Relaxed surfaces of Ti2Pb (P63/mmc)

Miller indices refer to the conventional cell with roughly a = 4.8 Å, c = 5.8 Å. A slab's termination, or an adsorbate's site, needn't be the most stable one. Unless it was free, the lattice is the bulk crystal's, which may come from another functional.

A (11-20) slab (20 Pb and 40 Ti atoms), relaxed in r2SCAN:
60
Lattice="8.3409 0 0 0 11.3935 0 0 0 24.3312" pbc="T T F"
Pb 2.56 1.418 6.942
Pb 5.781 4.279 6.942
Pb 2.56 7.115 6.942
Pb 5.781 9.976 6.942
Ti 5.381 1.43 7.435
Ti 2.96 4.267 7.435
Ti 5.381 7.127 7.435
Ti 2.96 9.963 7.435
Ti 0 0 7.564
Ti 0 2.848 7.603
Ti 0 5.697 7.564
Ti 0 8.545 7.603
Ti 4.17 0 9.732
Ti 1.44 1.403 9.658
Ti 4.17 2.848 9.661
Ti 6.9 4.293 9.658
Ti 4.17 5.697 9.732
Ti 1.44 7.1 9.658
Ti 4.17 8.545 9.661
Ti 6.9 9.99 9.658
Pb 6.942 1.436 9.789
Pb 1.399 4.261 9.789
Pb 6.942 7.133 9.789
Pb 1.399 9.958 9.789
Ti 0 0 12.166
Ti 5.531 1.354 12.166
Pb 2.75 1.483 12.166
Ti 0 2.848 12.166
Pb 5.591 4.214 12.166
Ti 2.81 4.343 12.166
Ti 0 5.697 12.166
Ti 5.531 7.051 12.166
Pb 2.75 7.18 12.166
Ti 0 8.545 12.166
Pb 5.591 9.911 12.166
Ti 2.81 10.04 12.166
Pb 6.942 1.436 14.542
Pb 1.399 4.261 14.542
Pb 6.942 7.133 14.542
Pb 1.399 9.958 14.542
Ti 4.17 0 14.599
Ti 4.17 5.697 14.599
Ti 1.44 1.403 14.673
Ti 4.17 2.848 14.67
Ti 6.9 4.293 14.673
Ti 1.44 7.1 14.673
Ti 4.17 8.545 14.67
Ti 6.9 9.99 14.673
Ti 0 2.848 16.728
Ti 0 8.545 16.728
Ti 0 0 16.767
Ti 0 5.697 16.767
Ti 5.381 1.43 16.896
Ti 2.96 4.267 16.896
Ti 5.381 7.127 16.896
Ti 2.96 9.963 16.896
Pb 2.56 1.418 17.389
Pb 5.781 4.279 17.389
Pb 2.56 7.115 17.389
Pb 5.781 9.976 17.389

A (10-12) slab (20 Pb and 40 Ti atoms, net moment 1.9 μB), relaxed in r2SCAN:
60
Lattice="4.8156 0 0 0 20.2013 0 0 0 24.8925" pbc="T T F"
Pb 2.408 0.057 6.73
Pb 2.408 10.07 6.682
Pb 2.408 6.298 7.154
Pb 2.408 16.394 7.196
Ti 0 8.193 7.638
Ti 0 18.301 7.602
Ti 2.408 3.3 7.833
Ti 0 10.953 7.835
Ti 2.408 13.418 7.848
Ti 0 0.877 7.893
Ti 0 5.166 8.109
Ti 0 15.249 8.138
Ti 2.408 8.545 9.307
Ti 2.408 18.702 9.267
Ti 2.408 11.332 9.6
Ti 2.408 1.36 9.732
Pb 0 2.956 9.814
Pb 0 13.009 9.811
Ti 2.408 4.927 10.152
Ti 2.408 14.963 10.154
Ti 0 9.963 10.288
Pb 0 17.102 10.337
Ti 0 20.076 10.257
Pb 0 6.996 10.355
Ti 0 4.805 12.048
Ti 0 14.93 12.036
Pb 2.408 9.891 12.101
Pb 2.408 19.948 12.077
Ti 2.408 6.657 12.446
Ti 0 11.708 12.441
Ti 2.408 16.757 12.446
Ti 0 1.606 12.452
Pb 2.408 3.423 12.791
Ti 0 8.509 12.845
Pb 2.408 13.567 12.816
Ti 0 18.585 12.857
Pb 0 6.318 14.538
Ti 0 3.351 14.604
Ti 0 13.439 14.635
Pb 0 16.413 14.556
Ti 2.408 8.387 14.741
Ti 2.408 18.552 14.739
Pb 0 0.305 15.082
Pb 0 10.358 15.078
Ti 2.408 11.954 15.16
Ti 2.408 1.982 15.292
Ti 2.408 4.768 15.585
Ti 2.408 14.813 15.625
Ti 0 8.148 16.784
Ti 0 18.266 16.754
Ti 0 12.437 17
Ti 2.408 20.097 17.044
Ti 0 2.361 17.057
Ti 2.408 10.014 17.06
Ti 0 5.121 17.255
Ti 0 15.213 17.29
Pb 2.408 7.015 17.739
Pb 2.408 17.12 17.696
Pb 2.408 3.244 18.211
Pb 2.408 13.256 18.163

A (21-30) slab (28 Pb and 56 Ti atoms), relaxed in r2SCAN:
84
Lattice="11.3935 0 0 0 12.7409 0 0 0 25.2085" pbc="T T F"
Pb 4.298 11.856 7.103
Pb 9.994 11.856 7.103
Ti 1.46 11.888 7.536
Ti 7.157 11.888 7.536
Pb 1.406 6.514 8.02
Pb 7.103 6.514 8.02
Ti 5.69 9.233 8.137
Ti 11.387 9.233 8.137
Ti 2.814 9.282 8.125
Ti 8.511 9.282 8.125
Pb 4.274 3.254 8.405
Pb 9.971 3.254 8.405
Ti 4.249 6.081 8.564
Ti 9.946 6.081 8.564
Ti 1.424 3.782 8.911
Ti 7.121 3.782 8.911
Ti 2.774 0.896 9.51
Ti 5.682 0.859 9.512
Ti 8.471 0.896 9.51
Ti 11.379 0.859 9.512
Ti 4.291 10.971 9.875
Ti 9.987 10.971 9.875
Pb 1.431 10.945 10.127
Pb 7.128 10.945 10.127
Ti 1.36 8.135 10.453
Ti 7.057 8.135 10.453
Pb 4.22 8.183 10.505
Pb 9.916 8.183 10.505
Ti 2.866 5.403 10.943
Ti 8.563 5.403 10.943
Ti 0.029 5.477 10.963
Ti 5.726 5.477 10.963
Ti 4.196 2.841 11.314
Ti 9.892 2.841 11.314
Pb 1.354 2.82 11.552
Pb 7.05 2.82 11.552
Ti 1.372 0.095 12.127
Pb 4.226 0.063 12.096
Ti 7.069 0.095 12.127
Pb 9.923 0.063 12.096
Ti 0 10.011 12.604
Ti 2.848 10.011 12.604
Ti 5.697 10.011 12.604
Ti 8.545 10.011 12.604
Pb 1.471 7.218 13.113
Ti 4.325 7.186 13.082
Pb 7.168 7.218 13.113
Ti 10.022 7.186 13.082
Pb 4.343 4.46 13.656
Pb 10.04 4.46 13.656
Ti 1.501 4.44 13.894
Ti 7.198 4.44 13.894
Ti 5.668 1.803 14.246
Ti 11.365 1.803 14.246
Ti 2.831 1.878 14.266
Ti 8.527 1.878 14.266
Pb 1.477 11.838 14.704
Pb 7.174 11.838 14.704
Ti 4.337 11.887 14.756
Ti 10.034 11.887 14.756
Pb 4.266 9.076 15.082
Pb 9.962 9.076 15.082
Ti 1.406 9.05 15.333
Ti 7.103 9.05 15.333
Ti 0.015 6.422 15.696
Ti 2.923 6.384 15.698
Ti 5.712 6.422 15.696
Ti 8.62 6.384 15.698
Ti 4.273 3.499 16.298
Ti 9.97 3.499 16.298
Ti 1.448 1.199 16.644
Ti 7.144 1.199 16.644
Pb 1.423 4.026 16.803
Pb 7.119 4.026 16.803
Ti 2.882 10.739 17.083
Ti 8.579 10.739 17.083
Ti 0.007 10.789 17.071
Ti 5.704 10.789 17.071
Pb 4.291 0.767 17.189
Pb 9.987 0.767 17.189
Ti 4.237 8.134 17.672
Ti 9.934 8.134 17.672
Pb 1.399 8.165 18.105
Pb 7.096 8.165 18.105

A (0001) slab (8 Pb and 16 Ti atoms, net moment 2.2 μB), relaxed in r2SCAN with the first 10 atoms held:
24
Lattice="4.8156 0 0 0 8.3409 0 0 0 26.0935" pbc="T T F"
Pb 2.408 1.39 11.623
Ti 0 2.78 11.623
Pb 0 5.561 11.623
Ti 2.408 6.951 11.623
Ti 0 0 13.047
Ti 2.408 4.17 13.047
Ti 2.408 1.39 14.471
Pb 0 2.78 14.471
Ti 0 5.561 14.471
Pb 2.408 6.951 14.471
Ti 0 0.06 7.728
Pb 2.408 6.891 8.458
Pb 0 2.822 8.558
Ti 2.408 1.376 8.867
Ti 0 5.571 8.9
Ti 2.408 4.192 10.211
Ti 0 8.336 10.239
Ti 2.408 4.175 15.855
Ti 0 8.319 15.882
Ti 0 2.794 17.227
Ti 2.408 6.94 17.194
Pb 2.408 1.348 17.536
Pb 0 5.62 17.635
Ti 2.408 4.11 18.366
